Relaxed structures from a DFT study of interstitial H near the interface of Al2O3 on As-terminated In0.5Ga0.5As(001)

They can include metastable forms and reference structures, such as a clean host or a free molecule. Learned potentials proposed many of the starting structures, and made any amorphous part.

A periodic cell (Al58As56Ga24H5In24O81, net moment 1 μB), relaxed in HSE06:
248
Lattice="11.849 0 0 0 11.7451 0 -0.5169 -0.4714 31.2563" pbc="T T T"
As 4.057 4.749 0.11
As 8.157 7.649 0.287
As 1.595 1.287 0.379
As 8.465 1.796 0.388
As 10.615 4.731 0.389
H 5.262 5.638 0.368
H 2.638 2.379 0.5
As 0.624 6.396 0.468
As 3.534 9.326 0.602
As 9.678 9.546 0.667
In 6.017 2.708 1.301
In 5.852 8.645 1.554
Ga 2.909 11.403 1.744
In 11.623 2.752 1.76
Ga 8.69 11.565 1.808
Ga 2.625 5.681 1.851
Ga 9.014 5.83 1.895
In 11.758 8.485 1.897
As 4.346 1.315 2.984
As 7.393 4.254 3.027
As 4.226 7.126 3.152
As 7.314 10.074 3.238
As 10.17 1.201 3.287
As 1.467 4.077 3.301
As 1.45 10.077 3.276
As 10.19 7.189 3.522
Ga 2.959 2.674 4.63
Ga 8.732 2.771 4.59
In 5.782 5.62 4.62
Ga 2.886 8.591 4.661
In 5.759 11.615 4.66
In -0.06 5.59 4.814
Ga 8.71 8.661 4.783
In 11.74 11.516 4.8
As 7.391 1.307 6.117
As 4.24 4.161 6.149
As 7.324 7.131 6.144
As 4.199 10.107 6.138
As 1.551 1.263 6.151
As 10.078 4.171 6.169
As 1.516 7.156 6.172
As 10.1 10.089 6.236
In -0.109 2.719 7.594
Ga 2.855 5.656 7.596
Ga 8.722 5.693 7.611
In 5.776 8.63 7.628
Ga 8.739 11.596 7.625
In 5.814 2.725 7.653
In -0.123 8.589 7.655
Ga 2.851 11.537 7.651
As 4.212 1.262 9.127
As 10.128 1.284 9.079
As 1.455 4.226 9.065
As 7.369 4.244 9.109
As 4.185 7.132 9.073
As 10.088 7.144 9.105
As 1.462 10.086 9.113
As 7.373 10.121 9.086
Ga 2.822 2.766 10.538
Ga 8.769 2.773 10.525
In 11.672 5.649 10.556
In 5.744 5.692 10.586
Ga 2.816 8.575 10.551
Ga 8.734 8.662 10.565
In -0.144 11.564 10.565
In 5.811 11.558 10.618
As 1.417 1.351 12.001
As 7.404 1.367 12.029
As 1.397 7.13 12.012
As 7.332 7.192 12.017
As 4.221 10.013 12.004
As 4.16 4.207 12.067
As 10.113 4.168 12.06
As 10.114 10.127 12.052
Ga 2.826 -0.188 13.309
Ga 8.685 5.677 13.408
Ga 8.796 -0.053 13.492
Ga 2.703 5.637 13.496
In -0.156 8.618 13.512
In -0.139 2.753 13.614
In 5.824 2.803 13.559
In 5.781 8.603 13.61
As 4.158 1.227 14.801
As 1.447 10.225 14.82
As 4.033 7.089 14.949
As 9.994 7.116 14.875
As 7.43 10.245 14.897
As 7.328 4.395 15.058
As 10.149 1.317 15.16
As 1.398 4.225 15.153
Ga 2.865 8.838 16.278
Ga 8.805 8.759 16.314
In 5.643 -0.223 16.367
Ga 2.788 2.501 16.42
Ga 8.712 2.917 16.473
In 11.536 5.768 16.492
In 5.535 5.695 16.591
In -0.065 11.492 16.614
As 0.756 7.963 17.497
As 6.586 7.965 17.507
H 8.431 0.318 17.746
As 2.137 0.556 17.8
As 7.321 1.351 17.761
As 4.563 3.49 17.78
As 10.659 9.453 17.919
As 4.685 9.589 17.859
As 9.969 4.518 18.246
H 1.082 7.674 18.948
Al 2.985 3.97 19.436
O 9.583 -0.232 19.743
O 1.384 4.676 19.741
O 6.861 5.918 19.831
Al -0.188 3.755 19.858
Al 6.897 7.864 19.906
O -0.029 1.968 19.956
Al 8.614 5.734 19.983
Al 1.545 1.061 20.084
Al 7.444 1.753 20.185
O 6.919 9.635 20.19
O 4.504 0.378 20.311
O 8.751 7.509 20.404
Al 10.376 1.062 20.5
O 9.107 2.347 20.522
O 3.796 5.19 20.546
Al 8.307 10.691 20.52
Al 5.604 10.843 20.619
Al 4.486 1.994 20.736
O 2.72 2.519 20.66
O 6.09 2.813 20.699
O 7.101 0.183 20.949
Al 5.452 5.77 20.87
Al 2.105 5.867 21.026
O 5.426 7.536 21.077
O 1.098 -0.104 21.29
O 2.608 7.547 21.395
O 11.122 3.876 21.582
O 8.721 4.981 21.613
O 0.365 6.41 21.572
Al 9.806 8.277 21.668
O -0.345 8.909 21.847
O 9.101 9.907 21.891
Al 9.303 3.338 22.012
Al 4.118 8.341 21.998
O 4.703 10.06 22.008
O 10.473 0.758 22.278
Al 6.159 3.348 22.45
O 6.213 5.148 22.396
Al 1.05 7.871 22.373
Al 0.599 10.42 22.374
O 4.4 2.681 22.478
O 1.963 4.789 22.48
Al 0.162 5.013 22.605
O 7.769 2.569 22.657
Al 2.696 3.22 22.687
Al 7.891 5.919 22.927
O 9.246 7.196 22.989
O 1.883 9.415 23.032
Al 9.687 10.887 23.241
Al 11.394 1.876 23.307
O 1.22 2.462 23.269
Al 4.753 11.005 23.573
O 10.073 3.015 23.662
O 4.075 7.74 23.703
O 5.854 0.767 23.768
O 11.369 10.751 23.835
O 8.438 0.081 24.046
O 3.503 0.545 24.105
Al 7.414 1.532 24.055
O 1.215 7.29 24.059
O 7.054 7.093 24.201
O 6.096 3.161 24.301
O 11.395 5.199 24.282
Al 4.607 1.97 24.439
O 8.279 4.878 24.395
O 6.086 10.037 24.364
Al 2.547 8.569 24.541
O 8.993 9.488 24.519
O 3.205 3.333 24.585
Al 8.752 7.765 24.61
Al 5.367 7.195 24.764
O 3.71 9.993 24.838
Al 9.93 4.301 24.879
O -0.031 1.432 24.976
Al 7.656 10.497 24.964
Al 6.657 4.611 25.127
Al 1.505 2.442 25.155
O 5.106 5.489 25.265
Al 0.798 6.066 25.29
Al -0.16 -0.235 25.396
Al 2.981 -0.261 25.656
Al 3.57 4.648 25.781
O 7.807 1.664 25.881
O 2.467 5.953 25.902
O 9.496 7.042 25.964
Al 5.269 9.869 25.976
O 1.309 10.816 26.011
O 2.429 1.357 26.234
O 0.949 3.77 26.152
O 4.909 2.043 26.277
O 5.291 8.11 26.284
O 2.167 8.479 26.292
O 9.82 3.466 26.428
O 10.305 0.099 26.485
Al 9.454 1.691 26.618
O 7.049 10.273 26.595
O 6.806 4.092 26.777
O 0.259 6.737 26.846
O 4.385 11.162 26.838
Al 6.504 2.339 26.893
Al 10.568 7.576 27.205
O 11.11 9.285 27.252
Al 1.093 9.571 27.339
O 3.4 3.909 27.43
Al 2.106 7.016 27.436
Al 3.44 2.097 27.491
Al 1.081 3.731 27.899
Al 5.185 7.652 28.016
Al 10.557 10.845 27.974
O 3.791 6.594 28.205
Al 9.652 3.743 28.291
Al 7.618 10.069 28.267
O 9.294 1.983 28.366
Al 6.721 4.884 28.35
O 6.562 6.618 28.407
O 8.322 8.524 28.439
O 1.761 2.167 28.537
O 0.352 11.152 28.497
O 6.805 2.108 28.606
O 11.322 4.149 28.624
O 1.623 5.378 28.632
O 1.74 8.476 28.643
Al 4.705 11.277 28.6
O 4.685 9.202 28.728
O 8.988 11.154 28.684
O 8.433 4.954 28.757
O 10.313 6.803 28.802
O 4.353 1.383 28.855
Al 3.557 4.98 28.955
O 6.482 11.244 29.003
O 5.323 4.197 29.147
Al 8.404 6.897 29.085
O 2.925 11.051 29.113
Al 1.539 0.496 29.253
Al 7.955 0.84 29.269
Al -0.118 5.77 29.305
Al 3.052 9.294 29.543
Al 5.44 2.48 29.761
H 9.51 9.367 30.488

A periodic cell (Al116As112Ga48H9In48O162, charge +1), relaxed in HSE06:
495
Lattice="11.849 11.7451 0 -11.849 11.7451 0 -0.5169 -0.4714 31.2563" pbc="T T T"
H -6.631 11.205 0.058
As 4.151 4.746 0.199
As -10.891 12.499 0.231
As 0.936 12.476 0.218
As -3.915 13.801 0.238
As 7.947 13.808 0.227
As 4.152 16.43 0.18
As -3.696 7.702 0.292
As -3.734 19.479 0.266
As -1.183 4.852 0.396
H 5.248 5.786 0.376
As -1.225 16.562 0.376
H 5.23 17.484 0.385
As 0.638 18.227 0.436
As 0.68 6.516 0.486
As 3.461 9.356 0.627
As 9.589 9.692 0.625
As -7.623 10.169 0.575
As -2.242 9.68 0.655
In 5.788 8.728 1.542
In -0.06 14.489 1.546
In -0.043 2.781 1.564
Ga 2.665 11.482 1.604
In -5.897 8.561 1.728
Ga 8.523 11.753 1.742
In -6.108 14.747 1.657
In 5.742 14.676 1.664
Ga -9.212 11.699 1.762
Ga -3.314 11.738 1.757
Ga 2.579 17.401 1.831
In -0.182 20.333 1.843
Ga 2.633 5.739 1.905
Ga -2.807 5.918 1.899
In -0.132 8.615 1.886
Ga -2.843 17.678 1.865
As 4.129 13.066 3.006
As -4.455 4.403 3.103
As -1.76 13.135 3.113
As 10.095 13.142 3.092
As -7.683 13.165 3.1
As -4.456 16.17 3.126
As 4.119 18.934 3.11
As 4.196 7.213 3.181
As 7.25 10.179 3.196
As 1.432 21.846 3.222
As 1.428 4.132 3.297
As 1.406 10.144 3.302
As -4.547 10.18 3.279
As 1.402 15.849 3.283
As -1.683 7.302 3.528
As -1.697 19.037 3.508
In 11.624 11.62 4.615
In 5.666 11.673 4.638
Ga -3.146 14.583 4.595
Ga 8.706 14.576 4.598
In 5.727 17.489 4.643
In 5.725 5.747 4.694
Ga 2.813 8.652 4.691
In -0.245 11.627 4.67
In -6.17 11.678 4.674
Ga -8.992 14.537 4.741
Ga 2.863 14.478 4.674
Ga 2.816 20.407 4.684
In -0.11 5.657 4.784
Ga -3.149 8.765 4.822
Ga 8.66 8.77 4.764
In -0.119 17.395 4.768
As -7.712 10.167 6.145
As 4.14 10.171 6.145
As -10.42 13.034 6.114
As 1.434 13.048 6.124
As -4.511 13.119 6.101
As 7.328 13.107 6.079
As 4.186 15.99 6.134
As -1.809 4.243 6.161
As 4.197 4.254 6.199
As -4.565 7.231 6.153
As 1.465 7.191 6.183
As -1.769 10.206 6.238
As 10.075 10.204 6.175
As -1.808 15.992 6.163
As 1.463 18.935 6.157
As -4.548 18.987 6.163
In -0.164 2.776 7.593
Ga 2.805 5.728 7.642
Ga -3.173 5.755 7.613
In -6.121 8.708 7.647
In -0.158 8.666 7.638
In 5.73 8.717 7.644
Ga -9.085 11.598 7.645
Ga 2.775 11.602 7.642
Ga -3.162 11.671 7.635
Ga 8.693 11.668 7.605
In -0.159 14.531 7.597
In 5.774 14.542 7.629
Ga -3.163 17.511 7.618
Ga 2.808 17.462 7.612
In -0.172 20.418 7.607
In -6.071 14.533 7.664
As -4.519 4.294 9.102
As 1.409 4.265 9.071
As -1.799 7.217 9.086
As 4.152 7.207 9.087
As -10.439 10.128 9.107
As 1.422 10.137 9.118
As -4.513 10.184 9.092
As 7.348 10.189 9.081
As -7.694 13.063 9.107
As -1.767 13.1 9.083
As 4.162 13.078 9.095
As 10.076 13.092 9.073
As -4.51 16.047 9.111
As 1.417 16.02 9.068
As 4.144 18.939 9.074
As -1.787 18.969 9.086
Ga -3.121 2.826 10.537
In -0.221 5.709 10.543
Ga -3.116 14.578 10.544
Ga 2.789 14.564 10.546
In -0.213 17.461 10.543
In -0.191 -0.127 10.555
Ga 2.782 2.814 10.55
In 5.711 5.748 10.586
Ga 2.783 8.636 10.57
Ga -3.15 8.715 10.573
Ga 8.703 8.721 10.57
In -6.091 11.617 10.609
In -0.186 11.622 10.559
In 5.767 11.627 10.593
In 5.708 17.49 10.581
Ga 2.776 20.372 10.561
As -4.545 7.232 12.014
As 1.367 7.169 12.007
As -7.662 10.064 12.003
As 4.198 10.077 12
As -10.465 13.13 11.999
As 1.389 13.137 11.998
As -4.481 13.151 12.024
As 7.37 13.151 12.025
As 1.369 18.915 12.014
As -4.539 18.981 12.014
As -1.765 4.224 12.055
As 4.132 4.258 12.064
As -1.766 10.177 12.051
As 10.085 10.178 12.054
As -1.758 15.975 12.057
As 4.133 16.005 12.066
Ga -9.055 11.599 13.322
Ga 2.801 11.606 13.321
Ga -3.192 5.72 13.419
Ga -3.188 17.468 13.42
Ga 2.677 5.681 13.502
In -0.181 8.661 13.505
Ga -3.088 11.732 13.5
Ga 8.764 11.734 13.502
Ga 2.679 17.426 13.508
In -0.182 20.407 13.508
In -0.163 2.799 13.606
In -6.095 8.648 13.6
In 5.759 8.655 13.596
In -0.16 14.547 13.608
In -6.053 14.589 13.554
In 5.798 14.591 13.554
As -10.422 10.25 14.828
As 1.429 10.252 14.821
As -7.704 13.006 14.802
As 4.149 13.011 14.806
As 4.017 7.141 14.939
As -1.871 7.156 14.874
As -4.445 10.272 14.901
As 7.408 10.274 14.903
As -1.869 18.901 14.878
As 4.016 18.882 14.949
As 1.388 4.251 15.147
As -4.539 4.421 15.06
As -1.711 13.094 15.147
As -4.539 16.167 15.055
As -1.709 1.349 15.151
As 1.39 15.997 15.152
Ga -3.063 8.786 16.319
Ga 8.787 8.787 16.321
Ga -9.001 8.872 16.3
Ga 2.849 8.873 16.294
In -6.224 11.552 16.377
In 5.628 11.553 16.377
Ga -9.063 14.28 16.427
Ga 2.786 14.28 16.431
Ga -3.141 2.943 16.471
In -0.322 5.797 16.484
Ga -3.145 14.687 16.469
In -0.32 17.544 16.488
In 5.515 5.73 16.571
In -11.929 11.52 16.618
In -0.079 11.522 16.611
In 5.519 17.473 16.58
As -5.272 7.983 17.519
As 0.741 7.994 17.498
As 6.577 7.98 17.513
As 0.741 19.739 17.505
H -3.42 12.082 17.73
H 8.434 12.081 17.726
As -9.718 12.323 17.789
As 2.131 12.322 17.788
As -4.53 13.118 17.759
As 7.325 13.116 17.758
As -7.272 15.268 17.764
As 4.572 15.267 17.777
As -1.201 9.479 17.919
As -7.158 9.605 17.876
As 4.692 9.604 17.872
As -1.202 21.223 17.926
As -1.856 4.514 18.248
As -1.857 16.26 18.247
H 1.062 7.699 18.948
H 1.061 19.444 18.955
Al 3.011 3.953 19.444
Al 3.004 15.712 19.45
O -2.262 11.511 19.741
O 9.594 11.508 19.741
O 1.41 4.66 19.755
O -4.974 5.908 19.835
O 1.402 16.417 19.766
O -4.97 17.648 19.828
Al -0.162 3.741 19.863
Al -4.94 7.848 19.915
Al 6.916 7.846 19.907
Al -0.17 15.494 19.868
O -0.002 1.953 19.973
Al -3.217 5.718 19.973
O -0.011 13.707 19.962
Al -3.215 17.46 19.972
Al -10.277 12.787 20.088
Al 1.563 12.799 20.079
O -4.917 9.616 20.204
O 6.94 9.616 20.193
Al -4.391 13.489 20.185
Al 7.47 13.486 20.183
O -7.347 12.096 20.323
O 4.517 12.108 20.307
O -3.079 7.491 20.402
O -3.074 19.232 20.399
Al -1.45 1.047 20.5
O -2.713 2.334 20.52
Al -3.531 10.677 20.518
Al 8.326 10.672 20.518
Al -1.457 12.8 20.496
O -2.725 14.083 20.519
O 3.822 5.164 20.568
Al -6.24 10.817 20.617
Al 5.618 10.824 20.602
O 3.816 16.918 20.574
Al 4.508 13.72 20.743
O -9.102 14.246 20.672
O 2.744 14.253 20.673
O -5.757 14.538 20.71
O 6.109 14.543 20.703
Al -7.349 13.706 20.767
Al 5.475 5.749 20.875
Al -6.377 5.753 20.885
O -4.742 11.915 20.94
O 7.118 11.913 20.938
Al 2.132 5.839 21.044
O -6.406 7.516 21.1
O 5.452 7.514 21.088
Al 2.124 17.591 21.06
O -10.71 11.609 21.289
O 1.124 11.627 21.28
O 2.632 7.521 21.404
O 2.621 19.266 21.434
O -0.701 3.867 21.587
O -3.103 4.96 21.599
O 0.393 6.388 21.596
O -0.703 15.602 21.597
O -3.106 16.702 21.599
O 0.385 18.128 21.63
Al -2.015 8.255 21.659
Al -2.012 19.992 21.662
O -0.315 8.89 21.847
O -2.72 9.884 21.876
O 9.134 9.876 21.876
O -0.312 20.623 21.868
Al -2.508 3.324 22.008
Al -7.717 8.318 22.024
Al 4.14 8.322 22.001
O -7.129 10.036 22.021
O 4.727 10.04 22.001
Al -2.518 15.066 22.013
O -1.348 0.731 22.278
O -1.357 12.492 22.275
O -5.602 5.127 22.407
Al 1.078 7.853 22.38
Al 0.638 10.402 22.364
O -5.607 16.871 22.404
Al 1.072 19.583 22.432
Al 0.648 22.133 22.376
O 1.986 4.757 22.499
O -7.431 14.39 22.505
O 4.428 14.398 22.49
Al -5.671 15.071 22.46
Al 6.189 15.071 22.453
O 1.99 16.503 22.508
Al 0.19 4.987 22.623
O -4.058 14.294 22.646
O 7.802 14.295 22.643
Al 0.192 16.716 22.641
Al 2.71 3.186 22.71
Al 2.717 14.929 22.694
Al -3.917 5.895 22.915
Al -3.925 17.635 22.913
O -2.573 7.17 22.984
O 1.92 9.399 23.024
O -2.587 18.911 22.982
O -9.936 9.383 23.071
Al -2.119 10.86 23.218
Al 9.738 10.851 23.217
Al -0.429 1.835 23.326
O 1.245 2.411 23.296
Al -0.434 13.596 23.32
O 1.244 14.17 23.289
Al -7.062 10.971 23.584
Al 4.79 10.977 23.564
O -1.738 2.991 23.663
O -7.753 7.717 23.73
O 4.098 7.727 23.708
O 5.894 12.485 23.748
O -1.752 14.741 23.669
O -0.444 10.744 23.818
O -5.96 12.486 23.764
O -0.44 22.474 23.826
O -3.384 11.77 24.015
O 8.467 11.759 24.007
Al -4.382 13.228 24.016
Al 7.474 13.221 24.005
O 1.236 7.293 24.078
O -8.313 12.247 24.121
O 3.538 12.261 24.101
O 1.233 19.021 24.137
O -4.758 7.041 24.231
O -4.767 18.777 24.246
O -0.404 5.169 24.312
O -5.732 14.896 24.314
O 6.127 14.89 24.307
O -0.404 16.901 24.327
O -3.521 4.852 24.378
O -5.726 9.997 24.367
O 6.12 9.996 24.356
Al -7.218 13.683 24.429
Al 4.639 13.685 24.415
O -3.533 16.597 24.376
Al 2.575 8.569 24.545
O -2.806 9.44 24.514
O 9.04 9.43 24.522
O 3.218 3.289 24.604
Al -3.047 7.719 24.617
Al -9.277 8.551 24.594
O 3.228 15.041 24.594
Al -3.049 19.454 24.618
Al -6.454 7.173 24.774
Al 5.381 7.183 24.777
O 3.757 9.972 24.837
Al -1.882 4.276 24.884
O -8.092 9.953 24.868
Al -4.146 10.446 24.947
Al 7.699 10.44 24.94
Al -1.896 16.029 24.889
O -0.022 1.395 25.006
O -0.02 13.163 25.002
Al -5.163 4.631 25.084
Al -5.178 16.392 25.084
Al 1.536 2.387 25.191
O 5.097 5.477 25.249
Al 1.541 14.15 25.179
Al 0.822 6.081 25.309
O 5.118 17.215 25.253
Al -11.968 11.457 25.398
Al -0.125 11.48 25.391
Al 0.831 17.77 25.356
Al -8.826 11.442 25.675
Al 3.018 11.454 25.652
Al 3.589 4.608 25.79
O -3.954 13.414 25.807
O 7.905 13.402 25.797
Al 3.607 16.349 25.788
O 2.477 5.903 25.934
O 1.354 10.751 25.933
O -2.26 18.719 25.945
O -2.288 6.996 25.965
Al -6.528 9.834 25.987
Al 5.306 9.845 25.974
O -10.493 10.736 25.966
O 2.506 17.656 25.959
O 0.993 3.684 26.22
O 4.943 13.714 26.244
O 1.014 15.47 26.205
O -6.513 8.073 26.308
O 5.316 8.089 26.307
O 2.22 8.441 26.301
O -9.39 13.043 26.275
O 2.459 13.057 26.259
O -6.916 13.729 26.258
O -1.98 3.441 26.434
O -1.987 15.198 26.441
O 2.229 20.181 26.372
O -1.519 11.801 26.479
O 10.33 11.777 26.478
Al -2.319 1.655 26.588
O -4.739 10.238 26.586
O 7.095 10.251 26.578
Al -2.329 13.416 26.597
Al -5.298 14.096 26.742
Al 6.559 14.076 26.734
O 6.827 15.837 26.733
O -5.036 15.857 26.735
O 0.303 6.7 26.897
O -7.409 11.121 26.858
O 4.407 11.111 26.862
O 0.309 18.414 26.955
Al -1.245 7.547 27.23
Al -1.257 19.285 27.232
O -0.704 9.249 27.264
Al 1.137 9.559 27.329
O -0.69 20.976 27.282
O 3.499 3.859 27.441
O 3.522 15.591 27.434
Al 1.14 21.3 27.378
Al 2.15 6.992 27.455
Al -8.353 13.788 27.519
Al 3.509 13.773 27.51
Al 2.172 18.708 27.493
Al 1.112 3.663 27.956
Al -6.614 7.595 28.032
Al 5.204 7.62 28.04
Al -1.221 10.826 27.979
Al 10.614 10.808 27.978
Al 1.126 15.401 27.951
O 3.83 6.532 28.242
Al 7.675 10.018 28.239
Al -2.147 3.696 28.281
Al -5.076 4.821 28.334
Al -4.164 10.025 28.251
Al -2.156 15.459 28.294
Al -5.097 16.594 28.334
O 3.855 18.267 28.274
O -2.468 1.923 28.358
O -5.241 6.556 28.42
O 6.583 6.582 28.424
O -3.482 8.47 28.42
O 8.384 8.468 28.374
O -11.409 11.115 28.403
O 0.465 11.125 28.37
O -2.477 13.685 28.367
O -4.957 13.779 28.41
O 6.902 13.77 28.403
O 1.846 2.132 28.6
O 1.781 8.45 28.641
Al 4.748 11.214 28.623
Al -7.085 11.257 28.611
O 1.854 13.873 28.592
O -0.484 15.854 28.641
O -0.492 4.102 28.665
O 1.684 5.287 28.696
O -2.803 11.122 28.702
O 9.039 11.108 28.701
O -3.39 16.659 28.745
O 1.712 17.025 28.69
O 1.792 20.176 28.73
O -3.372 4.897 28.751
O -1.511 6.758 28.819
O -7.125 9.138 28.753
O 4.706 9.161 28.771
O -1.525 18.504 28.818
O -7.406 13.09 28.895
O 4.454 13.079 28.881
Al 3.609 4.897 28.958
O -5.303 11.189 28.991
O 6.542 11.178 28.992
Al 3.64 16.613 28.957
Al -3.408 6.846 29.074
O -8.892 11.035 29.088
Al -3.421 18.606 29.085
O 2.979 11.04 29.173
Al 7.993 12.547 29.179
Al -3.852 12.564 29.183
O -6.431 15.845 29.201
O 5.435 15.831 29.204
Al -0.084 5.73 29.329
Al -10.302 12.213 29.319
Al 1.555 12.203 29.332
Al -0.073 17.493 29.26
Al -8.745 9.299 29.524
Al 3.061 9.279 29.571
Al -6.182 14.107 29.681
Al 5.673 14.085 29.674
H -2.368 21.172 30.45
H -2.385 9.423 30.471
